Relaxed crystal structures

LiTiRuSb (F-43m), relaxed in r2SCAN:
{"group": "F-43m", "cell": {"a": 6.24}, "sites": [["Ti", "4a", 0, 0, 0], ["Ru", "4c", 0.25, 0.25, 0.25], ["Sb", "4b", 0.5, 0.5, 0.5], ["Li", "4d", 0.75, 0.75, 0.75]]}
